Relaxed crystal structures

AlPO4 (Cc), relaxed in r2SCAN:
{"group": "Cc", "cell": {"a": 8.501, "b": 5.13, "c": 10.013, "beta": 120.26}, "sites": [["Al", "4a", 0.0793, 0.0655, 0.19], ["P", "4a", 0.9351, 0.9303, 0.331], ["O", "4a", 0.0021, -0.0005, -0.0011], ["O", "4a", 0.767, 0.7613, 0.272], ["O", "4a", 0.9021, 0.1758, 0.2297], ["O", "4a", 0.0859, 0.7988, 0.3097]]}

AlPO4 (P-4m2), relaxed in r2SCAN:
{"group": "P-4m2", "cell": {"a": 8.062, "c": 3.85}, "sites": [["Al", "4j", 0.1828, 0, 0.2465], ["P", "4i", 0.3237, 0.3237, 0.5], ["O", "4j", 0.1553, 0, 0.7518], ["O", "4k", 0.3295, 0.5, 0.3014], ["O", "8l", 0.331, 0.1782, 0.2614]]}

AlPO4 (Pnma), relaxed in r2SCAN:
{"group": "Pnma", "cell": {"a": 9.128, "b": 5.312, "c": 8.689}, "sites": [["Al", "4c", 0.1924, 0.25, 0.0381], ["P", "4c", 0.1449, 0.75, 0.8523], ["O", "4c", 1.0205, 0.25, 0.1231], ["O", "4c", 0.3259, 0.25, 0.1798], ["O", "8d", 0.2133, 0.5161, 0.9245]]}

AlPO4 (P42/mnm), relaxed in r2SCAN:
{"group": "P4_2/mnm", "cell": {"a": 9.048, "c": 5.297}, "sites": [["Al", "4f", 0.1754, 0.1754, 0], ["P", "4g", 0.1786, 0.8214, 0], ["O", "8i", 0.2086, 0.987, 0], ["O", "8j", 0.2529, 0.2529, 0.2661]]}
